Relaxed structures: P4/mmm TiAl(110) on Fdd2 Ba3P4(110)

9 cells of TiAl(110) on 2 of Ba3P4(110), with [1-10] along [1-10]; the film is strained by +1.5% and −1.4% in the plane and +0.0% along its normal. The learned potential PET-MAD placed the film on the substrate, for up to three pairs of terminations. DFT then relaxed up to 6 Å on each side of the interface, with the rest of the substrate held and the rest of the film rigid, and the same atoms of each slab alone.

The interface (54 Al, 48 Ba, 64 P and 54 Ti atoms), relaxed in r2SCAN+rVV10:
220
Lattice="0 11.7431 0 -12.3677 0 0 0 0 48" pbc="T T F"
P -12.071 8.518 6.794
P -5.887 8.518 6.794
Ba -10.835 5.775 7.518
Ba -4.651 5.775 7.518
Ba -12.233 11.534 7.506
Ba -6.05 11.534 7.506
P -6.247 2.965 8.419
P -0.063 2.965 8.419
P -7.561 4.76 8.475
P -1.377 4.76 8.475
P -10.735 8.858 8.49
P -4.551 8.858 8.49
Ba -7.697 8.109 9.319
Ba -1.513 8.109 9.319
Ba -9.271 2.466 9.67
Ba -3.087 2.466 9.67
P -6.213 1.508 10.216
P -0.029 1.508 10.216
P -7.668 11.541 10.157
P -1.484 11.541 10.157
P -10.835 7.465 10.341
P -4.651 7.465 10.341
Ba -10.772 10.559 11.296
Ba -4.588 10.559 11.296
Ba -12.326 4.645 11.39
Ba -6.142 4.645 11.39
P -12.238 7.81 12.043
P -6.054 7.81 12.043
P -9.146 3.838 12.51
P -2.962 3.838 12.51
Ba -9.222 7.019 13.149
Ba -3.039 7.019 13.149
Ba -7.677 1.049 13.269
Ba -1.493 1.049 13.269
P -7.768 4.169 14.221
P -1.584 4.169 14.221
P -10.692 0.127 14.269
P -4.508 0.127 14.269
P -9.314 10.128 14.292
P -3.13 10.128 14.292
Ba -10.819 3.485 15.151
Ba -4.635 3.485 15.151
Ba -12.365 9.356 15.151
Ba -6.181 9.356 15.151
P -10.692 6.842 16.034
P -4.508 6.842 16.034
P -9.314 8.584 16.01
P -3.13 8.584 16.01
P -7.768 2.8 16.081
P -1.584 2.8 16.081
Ba -7.677 5.92 17.033
Ba -1.493 5.92 17.033
Ba -9.222 11.694 17.153
Ba -3.039 11.694 17.153
P -9.146 3.132 17.792
P -2.962 3.132 17.792
P -12.238 10.903 18.259
P -6.054 10.903 18.259
Ba -12.314 2.341 18.898
Ba -6.13 2.341 18.898
Ba -10.768 8.114 19.018
Ba -4.585 8.114 19.018
P -6.222 5.45 20.041
P -0.038 5.45 20.041
P -7.6 7.192 20.018
P -1.416 7.192 20.018
P -10.86 11.234 19.97
P -4.676 11.234 19.97
Ba -9.273 4.678 20.9
Ba -3.089 4.678 20.9
Ba -7.727 10.55 20.9
Ba -1.543 10.55 20.9
P -7.6 2.164 21.782
P -1.416 2.164 21.782
P -6.222 3.906 21.759
P -0.038 3.906 21.759
P -10.86 9.865 21.83
P -4.676 9.865 21.83
Ba -10.768 1.242 22.782
Ba -4.585 1.242 22.782
Ba -12.314 7.016 22.902
Ba -6.13 7.016 22.902
P -12.238 10.197 23.541
P -6.054 10.197 23.541
P -9.196 6.15 24.009
P -3.057 6.244 24.033
Ba -2.956 9.432 24.537
Ba -9.203 9.323 24.612
Ba -7.638 3.361 24.736
Ba -1.469 3.537 24.738
P -7.697 6.489 25.626
P -3.004 0.847 25.655
P -1.583 6.666 25.664
P -9.205 0.649 25.813
P -10.624 2.414 25.85
P -4.606 2.393 25.916
Ba -12.269 11.639 26.48
Ba -4.636 5.641 26.821
Ba -10.805 5.744 26.775
Ba -5.952 11.397 26.832
P -2.929 11.134 27.319
P -7.723 5.125 27.371
P -10.732 9.156 27.432
P -1.55 5.374 27.487
P -9.274 10.841 27.536
Ba -2.668 2.482 28.412
Ba -1.591 8.474 28.38
Ba -8.928 2.305 28.494
Ba -7.975 8.015 28.523
P -5.059 9.133 29.617
P -8.656 5.187 30.239
P -4.476 5.112 30.273
Ti -4.47 7.389 31.264
Ti -4.484 10.925 31.29
Al -6.57 1.173 31.438
Al -2.341 5.144 31.397
Ti -8.698 11.06 31.439
Al -10.713 1.221 31.505
Ti -4.468 3.028 31.538
Ti -0.372 3.126 31.522
Al -10.748 5.118 31.532
Al -6.562 5.145 31.463
Al -10.711 9.093 31.475
Al -6.616 9.117 31.522
Ti -0.351 11.027 31.523
Al -2.404 1.162 31.562
Ti -8.657 3.131 31.614
Ti -0.348 7.142 31.562
Ti -8.717 7.159 31.634
Al -2.338 9.111 31.61
Al -6.53 3.132 33.407
Al -2.447 3.161 33.424
Ti -0.435 5.14 33.448
Ti -4.496 5.158 33.36
Al -6.516 7.141 33.368
Al -2.453 7.122 33.404
Al -10.681 11.022 33.434
Al -6.541 11.033 33.385
Ti -8.622 1.175 33.499
Ti -4.489 1.151 33.493
Ti -0.375 1.223 33.516
Al -10.69 3.172 33.456
Ti -8.566 5.138 33.453
Al -10.69 7.112 33.467
Ti -8.613 9.128 33.481
Ti -4.488 9.102 33.473
Ti -0.359 9.071 33.527
Al -2.424 11.014 33.461
Al -6.545 1.225 35.438
Al -2.434 1.232 35.448
Ti -8.592 3.193 35.434
Ti -4.498 3.2 35.418
Al -10.671 5.137 35.425
Al -6.532 5.146 35.417
Al -2.453 5.146 35.419
Ti -8.607 7.095 35.418
Ti -4.491 7.086 35.432
Ti -0.367 7.079 35.448
Al -2.434 9.049 35.441
Al -6.543 9.057 35.426
Al -10.674 1.238 35.452
Ti -0.388 3.206 35.452
Al -10.667 9.057 35.452
Ti -8.617 11.015 35.475
Ti -4.492 11.012 35.484
Ti -0.353 11.017 35.486
Ti -8.61 1.229 37.413
Ti -4.488 1.229 37.413
Ti -0.365 1.229 37.413
Al -10.673 3.187 37.416
Al -6.551 3.187 37.416
Al -2.428 3.187 37.416
Ti -8.61 5.143 37.413
Ti -4.488 5.143 37.413
Ti -0.365 5.143 37.413
Al -10.673 7.101 37.416
Al -6.551 7.101 37.416
Al -2.428 7.101 37.416
Ti -8.61 9.058 37.413
Ti -4.488 9.058 37.413
Ti -0.365 9.058 37.413
Al -10.673 11.015 37.416
Al -6.551 11.015 37.416
Al -2.428 11.015 37.416
Al -10.674 1.23 39.41
Al -6.551 1.23 39.41
Al -2.429 1.23 39.41
Ti -8.613 3.186 39.381
Ti -4.491 3.186 39.381
Ti -0.368 3.186 39.381
Al -10.674 5.144 39.41
Al -6.551 5.144 39.41
Al -2.429 5.144 39.41
Ti -8.613 7.101 39.381
Ti -4.491 7.101 39.381
Ti -0.368 7.101 39.381
Al -10.674 9.058 39.41
Al -6.551 9.058 39.41
Al -2.429 9.058 39.41
Ti -8.613 11.015 39.381
Ti -4.491 11.015 39.381
Ti -0.368 11.015 39.381
Ti -8.615 1.227 41.347
Ti -4.493 1.227 41.347
Ti -0.37 1.227 41.347
Al -10.677 3.186 41.345
Al -6.554 3.186 41.345
Al -2.432 3.186 41.345
Ti -8.615 5.141 41.347
Ti -4.493 5.141 41.347
Ti -0.37 5.141 41.347
Al -10.677 7.101 41.345
Al -6.554 7.101 41.345
Al -2.432 7.101 41.345
Ti -8.615 9.056 41.347
Ti -4.493 9.056 41.347
Ti -0.37 9.056 41.347
Al -10.677 11.015 41.345
Al -6.554 11.015 41.345
Al -2.432 11.015 41.345

The strained slab of P4/mmm TiAl(110) alone (54 Al and 54 Ti atoms), relaxed in r2SCAN+rVV10:
108
Lattice="0 11.7431 0 -12.3677 0 0 0 0 23.04" pbc="T T F"
Al -10.625 1.23 6.587
Al -6.503 1.231 6.587
Al -2.38 1.23 6.587
Ti -8.564 3.188 6.601
Ti -4.441 3.188 6.601
Ti -0.319 3.187 6.601
Al -10.626 5.145 6.587
Al -6.502 5.145 6.587
Al -2.38 5.145 6.587
Ti -8.564 7.101 6.601
Ti -4.441 7.102 6.601
Ti -0.319 7.103 6.601
Al -10.625 9.059 6.587
Al -6.503 9.059 6.587
Al -2.38 9.059 6.587
Ti -8.564 11.016 6.601
Ti -4.441 11.016 6.601
Ti -0.319 11.016 6.601
Al -10.625 3.187 8.506
Al -6.502 3.188 8.506
Al -2.38 3.187 8.506
Al -10.625 7.102 8.506
Al -6.502 7.102 8.506
Al -2.38 7.102 8.506
Al -10.625 11.016 8.506
Al -6.502 11.016 8.506
Al -2.38 11.016 8.506
Ti -8.563 1.23 8.566
Ti -4.441 1.23 8.566
Ti -0.319 1.23 8.566
Ti -8.563 5.145 8.566
Ti -4.441 5.145 8.566
Ti -0.318 5.145 8.566
Ti -8.563 9.059 8.566
Ti -4.441 9.059 8.566
Ti -0.318 9.059 8.566
Al -10.624 1.23 10.526
Al -6.502 1.23 10.526
Al -2.379 1.23 10.526
Ti -8.563 3.188 10.542
Ti -4.44 3.188 10.542
Ti -0.318 3.188 10.542
Al -10.625 5.145 10.526
Al -6.502 5.145 10.526
Al -2.379 5.145 10.526
Ti -8.563 7.102 10.542
Ti -4.44 7.102 10.542
Ti -0.318 7.102 10.542
Al -10.624 9.059 10.526
Al -6.502 9.059 10.526
Al -2.379 9.059 10.526
Ti -8.563 11.017 10.542
Ti -4.441 11.016 10.542
Ti -0.318 11.016 10.542
Ti -8.562 1.23 12.494
Ti -4.439 1.23 12.494
Ti -0.317 1.23 12.494
Al -10.625 3.188 12.497
Al -6.502 3.188 12.497
Al -2.38 3.188 12.497
Ti -8.562 5.144 12.494
Ti -4.439 5.144 12.494
Ti -0.317 5.144 12.494
Al -10.625 7.102 12.497
Al -6.502 7.102 12.497
Al -2.38 7.102 12.497
Ti -8.562 9.059 12.494
Ti -4.439 9.059 12.494
Ti -0.317 9.059 12.494
Al -10.625 11.017 12.497
Al -6.502 11.017 12.497
Al -2.38 11.017 12.497
Al -10.625 1.231 14.491
Al -6.503 1.231 14.491
Al -2.38 1.231 14.491
Ti -8.565 3.188 14.462
Ti -4.442 3.188 14.462
Ti -0.32 3.188 14.462
Al -10.625 5.145 14.491
Al -6.503 5.145 14.491
Al -2.38 5.145 14.491
Ti -8.565 7.102 14.462
Ti -4.442 7.102 14.462
Ti -0.32 7.102 14.462
Al -10.625 9.059 14.491
Al -6.503 9.059 14.491
Al -2.38 9.059 14.491
Ti -8.565 11.016 14.462
Ti -4.442 11.016 14.462
Ti -0.32 11.016 14.462
Ti -8.567 1.228 16.428
Ti -4.444 1.228 16.428
Ti -0.322 1.228 16.428
Al -10.628 3.187 16.426
Al -6.506 3.187 16.426
Al -2.383 3.187 16.426
Ti -8.567 5.142 16.428
Ti -4.444 5.142 16.428
Ti -0.322 5.142 16.428
Al -10.628 7.102 16.426
Al -6.506 7.102 16.426
Al -2.383 7.102 16.426
Ti -8.567 9.057 16.428
Ti -4.444 9.057 16.428
Ti -0.322 9.057 16.428
Al -10.628 11.016 16.426
Al -6.506 11.016 16.426
Al -2.383 11.016 16.426
